Relaxed structures: Fm-3m Al(110) on Pm-3m MgAg(110)

4 cells of Al(110) on 3 of MgAg(110), with [1-10] along [1-11]; the film is strained by +1.2% and +1.2% in the plane and −0.7% along its normal. The learned potential PET-MAD placed the film on the substrate, for up to three pairs of terminations. DFT then relaxed up to 6 Å on each side of the interface, with the rest of the substrate held and the rest of the film rigid, and the same atoms of each slab alone.

The interface (Ag15Al36Mg15), relaxed in r2SCAN+rVV10:
66
Lattice="3.2858 4.6468 0 -6.5716 4.6468 0 0 0 35.84" pbc="T T F"
Mg 0.001 0.001 6.634
Mg -3.285 4.648 6.634
Mg 0.001 4.648 6.634
Ag -1.642 2.325 6.85
Ag 1.644 2.325 6.85
Ag -1.642 6.972 6.85
Ag -4.929 4.645 8.991
Ag -1.643 4.645 8.991
Ag 1.643 4.645 8.991
Mg 0.001 2.321 9.066
Mg -3.285 6.968 9.066
Mg 0.001 6.968 9.066
Mg 0 0 11.33
Ag -1.643 2.323 11.33
Ag 1.643 2.323 11.33
Mg -3.286 4.647 11.33
Mg 0 4.647 11.33
Ag -1.643 6.97 11.33
Mg 0.036 2.368 13.641
Mg -3.324 6.947 13.643
Mg -3.289 2.333 13.687
Ag -4.986 4.638 13.671
Ag -1.648 4.657 13.729
Ag 1.7 4.679 13.667
Mg -3.357 4.401 15.938
Mg 0.066 4.913 15.929
Ag 1.639 2.333 16.009
Ag -1.353 2.439 16.015
Ag -1.939 6.878 16.02
Mg -0.006 0.011 16.093
Al 0.039 3.347 18.222
Al -3.354 5.986 18.221
Al -4.883 3.555 18.292
Al 1.57 5.778 18.29
Al -2.464 3.53 19.516
Al -0.851 5.806 19.515
Al 0.797 1.161 19.596
Al 2.46 3.528 19.596
Al -0.017 3.504 21.031
Al -3.298 5.833 21.031
Al -1.679 1.194 21.056
Al -4.923 3.497 21.057
Al -2.481 3.507 22.44
Al -0.835 5.831 22.44
Al 0.809 1.189 22.457
Al 2.447 3.502 22.457
Al -1.658 1.184 23.935
Al -4.944 3.507 23.935
Al -0.015 3.507 23.935
Al -3.301 5.831 23.935
Al 0.806 1.183 25.361
Al -2.48 3.507 25.361
Al 2.449 3.506 25.361
Al -0.837 5.83 25.361
Al -1.657 1.183 26.715
Al -4.943 3.507 26.715
Al -0.014 3.507 26.715
Al -3.3 5.83 26.715
Al 0.802 1.175 28.182
Al -2.484 3.499 28.182
Al 2.445 3.499 28.182
Al -0.841 5.822 28.182
Al -1.663 1.175 29.469
Al -4.949 3.499 29.469
Al -0.02 3.499 29.469
Al -3.306 5.822 29.469

The strained slab of Fm-3m Al(110) alone (Al36), relaxed in r2SCAN+rVV10:
36
Lattice="3.2858 4.6468 0 -6.5716 4.6468 0 0 0 25.6" pbc="T T F"
Al -1.661 1.191 7.143
Al -4.946 3.514 7.143
Al -0.018 3.514 7.143
Al -3.303 5.838 7.143
Al 0.804 1.191 8.425
Al -2.482 3.514 8.425
Al 2.447 3.514 8.425
Al -0.839 5.838 8.425
Al -1.66 1.192 9.913
Al -4.946 3.515 9.913
Al -0.017 3.515 9.913
Al -3.303 5.838 9.913
Al 0.804 1.192 11.305
Al -2.481 3.515 11.306
Al 2.447 3.515 11.306
Al -0.838 5.839 11.306
Al -1.659 1.193 12.793
Al -4.945 3.516 12.793
Al -0.017 3.516 12.793
Al -3.302 5.84 12.793
Al 0.805 1.192 14.218
Al -2.481 3.515 14.218
Al 2.447 3.515 14.218
Al -0.838 5.839 14.218
Al -1.658 1.192 15.573
Al -4.944 3.515 15.573
Al -0.015 3.515 15.573
Al -3.301 5.839 15.573
Al 0.8 1.184 17.04
Al -2.486 3.508 17.04
Al 2.443 3.508 17.04
Al -0.843 5.831 17.04
Al -1.665 1.184 18.326
Al -4.95 3.508 18.326
Al -0.022 3.508 18.326
Al -3.307 5.831 18.326
